Relaxed surfaces of PdPbSn (Cmce)

Miller indices refer to the conventional cell with roughly a = 12.6 Å, b = 6.7 Å, c = 6.7 Å. A slab's termination, or an adsorbate's site, needn't be the most stable one. Unless it was free, the lattice is the bulk crystal's, which may come from another functional.

A (100) slab (8 Pb, 8 Pd and 8 Sn atoms), relaxed in r2SCAN with the first 14 atoms held:
24
Lattice="6.6798 0 0 0 6.6855 0 0 0 25.3242" pbc="T T F"
Pd 0 0 6.342
Pd 3.34 3.343 6.342
Sn 1.662 1.665 7.493
Sn 5.002 1.678 7.493
Sn 1.678 5.008 7.493
Sn 5.018 5.021 7.493
Pd 3.34 0 9.038
Pd 0 3.343 9.038
Pb 5.588 1.106 10.621
Pb 2.248 2.237 10.621
Pb 4.432 4.449 10.621
Pb 1.092 5.579 10.621
Pd 3.34 0 12.204
Pd 0 3.343 12.204
Sn 1.659 1.663 13.728
Sn 4.999 1.68 13.728
Sn 1.681 5.006 13.728
Sn 5.021 5.023 13.728
Pd 0 0 15.132
Pd 3.34 3.343 15.132
Pb 2.035 1.309 16.878
Pb 5.375 2.034 16.878
Pb 1.305 4.651 16.878
Pb 4.645 5.377 16.878

A (100) slab (8 Pb, 8 Pd and 8 Sn atoms), relaxed in r2SCAN with the first 16 atoms held:
24
Lattice="6.6798 0 0 0 6.6855 0 0 0 25.3242" pbc="T T F"
Pb 2.036 1.308 5.935
Pb 5.376 2.034 5.935
Pb 1.304 4.651 5.935
Pb 4.644 5.377 5.935
Pd 0 0 7.679
Pd 3.34 3.343 7.679
Sn 1.633 1.671 9.082
Sn 4.973 1.671 9.082
Sn 1.707 5.014 9.082
Sn 5.046 5.014 9.082
Pd 3.34 0 10.621
Pd 0 3.343 10.621
Pb 5.588 1.106 12.204
Pb 2.248 2.237 12.204
Pb 4.432 4.449 12.204
Pb 1.092 5.579 12.204
Pd 3.34 0 13.723
Pd 0 3.343 13.723
Sn 1.661 1.665 15.31
Sn 5.001 1.678 15.31
Sn 1.679 5.008 15.31
Sn 5.019 5.02 15.31
Pd 0 0 16.461
Pd 3.34 3.343 16.461

A (100) slab with H added as an adsorbate (1 H, 8 Pb, 8 Pd and 8 Sn atoms), relaxed in r2SCAN with the first 16 atoms held:
25
Lattice="6.6798 0 0 0 6.6855 0 0 0 25.3242" pbc="T T F"
Pb 2.036 1.308 5.935
Pb 5.376 2.034 5.935
Pb 1.304 4.651 5.935
Pb 4.644 5.377 5.935
Pd 0 0 7.679
Pd 3.34 3.343 7.679
Sn 1.633 1.671 9.082
Sn 4.973 1.671 9.082
Sn 1.707 5.014 9.082
Sn 5.046 5.014 9.082
Pd 3.34 0 10.621
Pd 0 3.343 10.621
Pb 5.588 1.106 12.204
Pb 2.248 2.237 12.204
Pb 4.432 4.449 12.204
Pb 1.092 5.579 12.204
Pd 3.36 0.024 13.754
Pd 6.658 3.327 13.754
Sn 1.637 1.705 15.331
Sn 4.893 1.794 15.279
Sn 1.578 5.109 15.305
Sn 4.983 5.053 15.329
Pd 6.555 0.131 16.499
Pd 3.236 3.454 16.464
H 5.476 1.24 17.158

A (100) slab with H added as an adsorbate (1 H, 8 Pb, 8 Pd and 8 Sn atoms), relaxed in r2SCAN with the first 14 atoms held:
25
Lattice="6.6798 0 0 0 6.6855 0 0 0 25.3242" pbc="T T F"
Pd 0 0 6.342
Pd 3.34 3.343 6.342
Sn 1.662 1.665 7.493
Sn 5.002 1.678 7.493
Sn 1.678 5.008 7.493
Sn 5.018 5.021 7.493
Pd 3.34 0 9.038
Pd 0 3.343 9.038
Pb 5.588 1.106 10.621
Pb 2.248 2.237 10.621
Pb 4.432 4.449 10.621
Pb 1.092 5.579 10.621
Pd 3.34 0 12.204
Pd 0 3.343 12.204
Sn 1.642 1.652 13.738
Sn 5.012 1.663 13.725
Sn 1.658 5.036 13.733
Sn 5.047 5.05 13.726
Pd 3.348 3.359 15.063
Pd 6.665 0.012 15.216
Pb 2.254 1.225 16.843
Pb 5.482 2.236 16.82
Pb 1.239 4.433 16.842
Pb 4.454 5.476 16.834
H 0.2 6.638 16.857

A (100) slab with CO added as an adsorbate (1 C, 1 O, 8 Pb, 8 Pd and 8 Sn atoms), relaxed in r2SCAN with the first 16 atoms held:
26
Lattice="6.6798 0 0 0 6.6855 0 0 0 25.3242" pbc="T T F"
Pb 2.036 1.308 5.935
Pb 5.376 2.034 5.935
Pb 1.304 4.651 5.935
Pb 4.644 5.377 5.935
Pd 0 0 7.679
Pd 3.34 3.343 7.679
Sn 1.633 1.671 9.082
Sn 4.973 1.671 9.082
Sn 1.707 5.014 9.082
Sn 5.046 5.014 9.082
Pd 3.34 0 10.621
Pd 0 3.343 10.621
Pb 5.588 1.106 12.204
Pb 2.248 2.237 12.204
Pb 4.432 4.449 12.204
Pb 1.092 5.579 12.204
Pd 0.002 3.343 13.719
Pd 3.34 6.684 13.717
Sn 1.621 1.619 15.316
Sn 5.042 1.639 15.321
Sn 1.63 5.052 15.324
Sn 5.058 5.064 15.316
Pd 3.337 3.344 16.342
Pd 6.674 0.004 16.729
C 6.629 0.044 18.699
O 6.585 0.08 19.836
